Relaxed structures: Cr(110) on ZrC(001) (rock salt structure)

The metal film is strained to fit the substrate, and the learned potential PET-MAD placed it. DFT then relaxed the substrate's upper half and the film's two nearest planes, with the rest of the film rigid.

The substrate's slab alone (36 C and 36 Zr atoms), relaxed in r2SCAN+rVV10:
72
Lattice="3.3255 6.651 0 -13.3021 3.3255 0 0 0 26.1527" pbc="T T F"
C -9.976 3.325 5.5
C -6.651 3.324 5.5
C -3.325 3.325 5.5
C 0 3.325 5.5
C -9.976 6.65 5.5
C -6.651 6.65 5.5
C -3.325 6.65 5.5
C 0 6.65 5.5
C 3.326 6.65 5.5
Zr -4.988 1.663 5.564
Zr -1.663 1.663 5.564
Zr -11.639 4.988 5.564
Zr -8.314 4.988 5.564
Zr -4.988 4.988 5.564
Zr -1.663 4.988 5.564
Zr 1.663 4.988 5.564
Zr -8.314 8.314 5.564
Zr -4.988 8.314 5.564
Zr 0 0 7.835
C -4.988 1.663 7.835
C -1.663 1.663 7.835
Zr -9.977 3.325 7.835
Zr -6.651 3.325 7.835
Zr -3.326 3.325 7.835
Zr 0 3.325 7.835
C -11.639 4.988 7.835
C -8.314 4.988 7.835
C -4.988 4.988 7.835
C -1.663 4.988 7.835
C 1.663 4.988 7.835
Zr -9.977 6.651 7.835
Zr -6.651 6.651 7.835
Zr -3.325 6.651 7.835
Zr 0 6.651 7.835
C -8.314 8.314 7.835
C -4.988 8.314 7.835
C 0 0 10.193
Zr -4.988 1.663 10.165
Zr -1.663 1.663 10.165
C -9.976 3.325 10.193
C -6.651 3.325 10.193
C -3.325 3.325 10.193
C 0 3.325 10.193
Zr -11.639 4.988 10.165
Zr -8.314 4.988 10.165
Zr -4.988 4.988 10.165
Zr -1.663 4.988 10.165
Zr 1.663 4.988 10.165
C -9.977 6.651 10.193
C -6.651 6.651 10.193
C -3.325 6.651 10.193
C 0 6.651 10.193
Zr -8.314 8.314 10.165
Zr -4.988 8.314 10.165
Zr 0 0 12.447
Zr -9.977 3.325 12.447
Zr -6.651 3.325 12.447
Zr -3.326 3.325 12.447
Zr 0 3.325 12.447
Zr -9.977 6.651 12.447
Zr -6.651 6.651 12.447
Zr -3.326 6.651 12.447
Zr 0 6.651 12.447
C -4.988 1.663 12.507
C -1.663 1.663 12.507
C -11.639 4.989 12.507
C -8.314 4.989 12.507
C -4.988 4.989 12.507
C -1.663 4.989 12.507
C 1.663 4.989 12.507
C -8.314 8.314 12.507
C -4.988 8.314 12.507

The strained film alone (64 Cr atoms), relaxed in r2SCAN+rVV10:
64
Lattice="3.3255 6.651 0 -13.3021 3.3255 0 0 0 26.1527" pbc="T T F"
Cr -1.365 0.657 14.628
Cr -3.651 1.696 14.628
Cr 0.506 2.527 14.628
Cr -5.937 2.735 14.628
Cr -1.78 3.566 14.628
Cr -8.224 3.774 14.628
Cr -4.067 4.606 14.628
Cr -10.51 4.813 14.628
Cr 0.09 5.437 14.628
Cr -6.353 5.645 14.628
Cr -2.196 6.476 14.628
Cr -8.639 6.684 14.628
Cr -4.482 7.515 14.628
Cr -10.926 7.723 14.628
Cr -6.769 8.555 14.628
Cr -9.055 9.594 14.628
Cr -1.573 2.112 16.706
Cr -8.016 2.319 16.706
Cr -3.859 3.151 16.706
Cr -10.302 3.359 16.706
Cr 0.298 3.982 16.706
Cr -6.145 4.19 16.706
Cr -12.589 4.398 16.706
Cr -1.988 5.021 16.706
Cr -8.432 5.229 16.706
Cr 2.168 5.853 16.706
Cr -4.275 6.061 16.706
Cr -10.718 6.268 16.706
Cr -0.118 6.892 16.706
Cr -6.561 7.1 16.706
Cr -2.404 7.931 16.706
Cr -8.847 8.139 16.706
Cr -1.365 0.657 18.79
Cr -3.651 1.696 18.79
Cr 0.506 2.527 18.79
Cr -5.938 2.735 18.79
Cr -1.781 3.567 18.79
Cr -8.224 3.774 18.79
Cr -4.067 4.606 18.79
Cr -10.51 4.814 18.79
Cr 0.09 5.437 18.79
Cr -6.353 5.645 18.79
Cr -2.196 6.476 18.79
Cr -8.64 6.684 18.79
Cr -4.483 7.516 18.79
Cr -10.926 7.723 18.79
Cr -6.769 8.555 18.79
Cr -9.055 9.594 18.79
Cr -1.573 2.112 20.872
Cr -8.016 2.319 20.872
Cr -3.859 3.151 20.872
Cr -10.302 3.359 20.872
Cr 0.298 3.982 20.872
Cr -6.145 4.19 20.872
Cr -12.589 4.398 20.872
Cr -1.989 5.021 20.872
Cr -8.432 5.229 20.872
Cr 2.168 5.853 20.872
Cr -4.275 6.061 20.872
Cr -10.718 6.268 20.872
Cr -0.118 6.892 20.872
Cr -6.561 7.1 20.872
Cr -2.404 7.931 20.872
Cr -8.847 8.139 20.872
